Relaxed point defects in BiIn2Se4I (Pnma)

Each is one defect in a periodic cell, named by the atoms that it adds and removes. Nearby atoms may have rearranged, and its site needn't be the most stable one. Unless it was free, the lattice is the bulk crystal's, which may come from another functional.

One interstitial Au atom (AuBi12I12In24Se48, charge +3), loosely relaxed in r2SCAN+rVV10:
97
Lattice="0 -12.305 0 -13.7061 0 0 0 0 -16.8201" pbc="T T T"
In -10.155 -1.044 -16.809
In -10.159 -9.205 -16.742
Se -8.437 -11.284 -16.462
Se -8.481 -7.097 -16.472
Se -8.458 -3.144 -16.547
Se -1.522 -1.083 -16.195
Se -1.411 -9.345 -16.073
Se -1.502 -5.223 -16.123
Bi -13.399 -11.317 -14.984
Bi -13.567 -3.01 -15.029
Bi -13.415 -7.352 -14.811
In -5.45 -9.245 -14.512
In -5.325 -5.141 -14.495
In -5.425 -1.067 -14.529
Se -11.449 -9.404 -14.391
Se -11.268 -1.284 -14.401
Se -3.849 -11.301 -14.22
Se -3.805 -7.238 -14.152
Se -3.784 -3.068 -14.16
Se -10.88 -6.169 -13.888
Au -10.941 -3.742 -13.865
I -7.743 -9.175 -13.057
I -7.701 -0.987 -13.057
I -7.582 -5.017 -12.996
I -0.918 -5.137 -12.152
I -0.877 -9.26 -12.126
I -0.877 -1.043 -12.148
Se -10.752 -6.863 -11.572
Se -10.553 -11.286 -11.281
Se -10.752 -3.039 -11.155
In -12.04 -9.179 -11.095
Se -4.42 -9.188 -10.816
Se -4.415 -5.062 -10.799
Se -4.431 -0.982 -10.802
In -12.241 -0.914 -10.747
In -12.418 -4.977 -10.575
Bi -6.307 -11.215 -10.277
Bi -6.281 -7.117 -10.277
Bi -6.288 -3.009 -10.276
Se -8.313 -9.122 -9.08
Se -8.331 -1.002 -9.081
Se -8.406 -5.151 -9.036
Se -1.54 -11.217 -8.676
Se -1.561 -7.121 -8.668
Se -1.556 -3.036 -8.665
In -10.308 -11.157 -8.513
Se -12.037 -8.994 -8.455
In -3.315 -9.177 -8.366
In -3.294 -0.97 -8.366
In -3.332 -5.087 -8.345
In -10.34 -2.955 -8.341
In -10.242 -7.055 -8.149
Se -12.108 -0.895 -8.145
Se -12.09 -5.065 -8.03
Se -5.377 -11.243 -7.734
Se -5.372 -7.123 -7.722
Se -5.402 -3.046 -7.713
Bi -7.337 -9.209 -6.511
Bi -7.337 -5.067 -6.488
Bi -7.388 -0.957 -6.521
In -1.507 -11.234 -6.062
In -1.496 -7.143 -6.055
Se -9.291 -11.201 -6.034
In -1.496 -3.042 -6.05
Se -9.238 -3.024 -5.938
Se -9.182 -7.167 -5.797
Se -3.065 -9.191 -5.61
Se -3.043 -5.095 -5.585
Se -3.055 -0.987 -5.613
I -12.878 -11.26 -4.619
I -12.867 -7.206 -4.616
I -12.863 -3.07 -4.624
I -5.978 -3.056 -3.764
I -6.056 -11.257 -3.73
I -5.986 -7.171 -3.701
Se -9.86 -5.135 -2.888
Se -9.944 -9.217 -2.659
Se -9.915 -1.033 -2.725
In -8.321 -3.074 -2.368
Se -2.41 -3.141 -2.399
In -8.372 -11.273 -2.27
Se -2.395 -11.295 -2.348
Se -2.387 -7.307 -2.323
In -8.325 -7.189 -2.288
Bi -0.487 -1.081 -1.918
Bi -0.478 -9.303 -1.834
Bi -0.514 -5.17 -1.839
Se -12.244 -11.409 -0.612
Se -12.303 -3.174 -0.629
Se -12.194 -7.083 -0.445
Se -5.453 -1.089 -0.351
Se -5.464 -9.199 -0.325
Se -5.413 -5.132 -0.31
In -10.245 -5.085 -0.228
In -3.835 -11.286 -0.129
In -3.717 -7.16 -0.069
In -3.669 -3.103 -0.089

One interstitial Au atom (AuBi12I12In24Se48, charge +1), relaxed in r2SCAN+rVV10:
97
Lattice="0 -12.305 0 -13.7061 0 0 0 0 -16.8201" pbc="T T T"
In -3.537 -11.3 -16.784
In -3.516 -7.179 -16.775
In -3.539 -3.055 -16.791
Se -8.5 -11.313 -16.575
Se -8.5 -3.044 -16.577
Se -8.434 -7.178 -16.516
Se -1.462 -9.21 -16.175
Se -1.459 -5.155 -16.17
Se -1.468 -1.025 -16.179
Au -6.762 -1.038 -15.421
Bi -13.194 -11.278 -14.957
Bi -13.196 -3.081 -14.955
Bi -13.193 -7.179 -14.948
In -5.353 -9.23 -14.48
In -5.35 -5.125 -14.481
Se -11.298 -9.238 -14.427
Se -11.3 -5.119 -14.425
Se -11.321 -1.027 -14.445
Se -3.589 -3.213 -14.057
Se -3.597 -11.146 -14.048
Se -3.812 -7.178 -14.014
In -4.864 -1.03 -13.539
I -7.701 -9.265 -13.096
I -7.699 -5.09 -13.096
I -7.846 -1.031 -12.983
I -0.851 -9.228 -12.159
I -0.861 -1.036 -12.163
I -0.852 -5.142 -12.149
Se -10.681 -11.28 -11.184
Se -10.652 -7.179 -11.162
Se -10.679 -3.079 -11.189
Se -4.565 -1.024 -10.859
Se -4.476 -9.242 -10.818
Se -4.475 -5.11 -10.819
In -12.231 -9.222 -10.748
In -12.23 -5.134 -10.745
In -12.239 -1.029 -10.739
Bi -6.429 -11.213 -10.258
Bi -6.345 -7.175 -10.293
Bi -6.428 -3.141 -10.258
Se -8.329 -9.223 -9.081
Se -8.33 -5.13 -9.082
Se -8.359 -1.027 -9.082
Se -1.62 -11.316 -8.72
Se -1.575 -7.178 -8.734
Se -1.617 -3.043 -8.718
In -10.417 -11.29 -8.436
In -3.335 -9.224 -8.405
In -10.445 -7.177 -8.413
In -3.334 -5.134 -8.405
In -10.413 -3.065 -8.439
In -3.376 -1.029 -8.281
Se -12.176 -9.238 -8.129
Se -12.171 -5.117 -8.126
Se -12.179 -1.027 -8.122
Se -5.384 -11.323 -7.754
Se -5.39 -7.179 -7.751
Se -5.385 -3.032 -7.754
Bi -7.391 -9.222 -6.523
Bi -7.388 -5.134 -6.524
Bi -7.408 -1.025 -6.528
In -1.469 -11.275 -6.1
In -1.475 -7.18 -6.119
In -1.47 -3.081 -6.097
Se -9.283 -11.263 -6.025
Se -9.27 -7.178 -6.013
Se -9.28 -3.097 -6.026
Se -3.04 -9.229 -5.662
Se -3.037 -5.129 -5.662
Se -3.004 -1.024 -5.564
I -12.846 -11.275 -4.677
I -12.859 -7.174 -4.681
I -12.848 -3.075 -4.677
I -6.01 -11.251 -3.8
I -5.998 -7.184 -3.754
I -6.008 -3.102 -3.789
Se -9.893 -1.023 -2.866
Se -9.877 -9.222 -2.789
Se -9.877 -5.137 -2.789
In -8.336 -11.29 -2.366
Se -2.431 -11.268 -2.407
Se -2.45 -7.181 -2.416
In -8.342 -3.067 -2.368
Se -2.428 -3.097 -2.409
In -8.312 -7.18 -2.306
Bi -0.562 -9.221 -1.921
Bi -0.559 -5.141 -1.917
Bi -0.55 -1.028 -1.919
Se -12.262 -11.271 -0.703
Se -12.243 -7.179 -0.685
Se -12.266 -3.084 -0.701
Se -5.215 -1.026 -0.501
Se -5.288 -9.24 -0.268
Se -5.286 -5.117 -0.27
In -10.243 -9.187 -0.055
In -10.241 -5.174 -0.051
In -10.331 -1.026 -0.126

One interstitial Au atom (AuBi12I12In24Se48, charge +2, atomic moments summing to 0.7 μB), loosely relaxed in r2SCAN+rVV10:
97
Lattice="0 -12.305 0 -13.7061 0 0 0 0 -16.8201" pbc="T T T"
In -3.474 -3.081 -16.811
Se -8.397 -3.079 -16.658
Se -8.38 -11.306 -16.561
Se -8.381 -7.156 -16.561
Se -1.457 -5.15 -16.143
Se -1.462 -1.015 -16.145
Se -1.325 -9.23 -16.041
Bi -13.22 -11.2 -14.954
Bi -13.229 -7.276 -14.954
Bi -13.301 -3.077 -15.031
In -5.462 -9.232 -14.552
In -5.401 -5.109 -14.579
In -5.4 -1.06 -14.581
Se -11.206 -4.97 -14.478
Se -11.208 -1.178 -14.486
Se -11.269 -9.232 -14.437
Se -3.875 -11.285 -14.157
Se -3.876 -7.185 -14.145
Se -3.855 -3.082 -14.05
Au -9.572 -3.079 -13.723
I -7.736 -9.231 -13.06
I -7.761 -5.173 -13.069
I -7.764 -0.986 -13.075
I -0.839 -9.238 -12.184
I -0.856 -5.123 -12.183
I -0.855 -1.048 -12.19
Se -10.704 -11.296 -11.167
Se -10.704 -7.159 -11.167
Se -10.753 -3.073 -11.071
Se -4.443 -9.223 -10.813
Se -4.459 -5.128 -10.819
Se -4.458 -1.015 -10.822
In -12.233 -9.227 -10.696
In -12.305 -5.155 -10.651
In -12.307 -0.992 -10.651
Bi -6.32 -11.262 -10.23
Bi -6.321 -7.187 -10.229
Bi -6.312 -3.073 -10.229
Se -8.32 -9.226 -9.057
Se -8.338 -1.027 -9.05
Se -8.337 -5.118 -9.049
Se -1.552 -11.283 -8.718
Se -1.549 -7.171 -8.716
Se -1.568 -3.073 -8.714
In -10.356 -11.278 -8.41
In -3.296 -9.227 -8.395
In -10.359 -7.172 -8.41
In -3.317 -5.13 -8.384
In -3.322 -1.02 -8.385
In -10.389 -3.069 -8.322
Se -12.123 -9.227 -8.088
Se -12.14 -5.135 -8.05
Se -12.142 -1.009 -8.049
Se -5.363 -11.282 -7.713
Se -5.362 -7.169 -7.712
Se -5.361 -3.072 -7.714
Bi -7.372 -9.225 -6.504
Bi -7.363 -5.136 -6.506
Bi -7.362 -1.012 -6.508
In -1.447 -11.277 -6.104
In -1.445 -7.177 -6.102
In -1.45 -3.073 -6.1
Se -9.247 -11.273 -5.975
Se -9.248 -7.181 -5.976
Se -9.226 -3.075 -5.944
Se -3.005 -9.226 -5.65
Se -2.995 -5.129 -5.625
Se -2.997 -1.019 -5.624
I -12.855 -11.256 -4.611
I -12.853 -7.199 -4.611
I -12.845 -3.075 -4.634
I -5.953 -11.281 -3.758
I -5.952 -7.179 -3.759
I -5.933 -3.076 -3.794
Se -9.877 -9.228 -2.76
Se -9.875 -5.143 -2.843
Se -9.872 -1.013 -2.845
In -8.312 -3.079 -2.47
In -8.299 -11.278 -2.368
In -8.299 -7.181 -2.368
Se -2.389 -3.085 -2.407
Se -2.368 -11.22 -2.342
Se -2.368 -7.245 -2.346
Bi -0.437 -9.23 -1.852
Bi -0.488 -5.119 -1.882
Bi -0.492 -1.044 -1.884
Se -12.27 -3.079 -0.737
Se -12.196 -11.329 -0.645
Se -12.193 -7.136 -0.642
Se -5.323 -5.067 -0.363
Se -5.331 -1.102 -0.366
Se -5.351 -9.228 -0.348
In -3.692 -11.327 -0.08
In -3.671 -7.139 -0.067
In -10.157 -5.132 -0.124
In -10.155 -1.025 -0.13
In -10.103 -9.232 -0.021
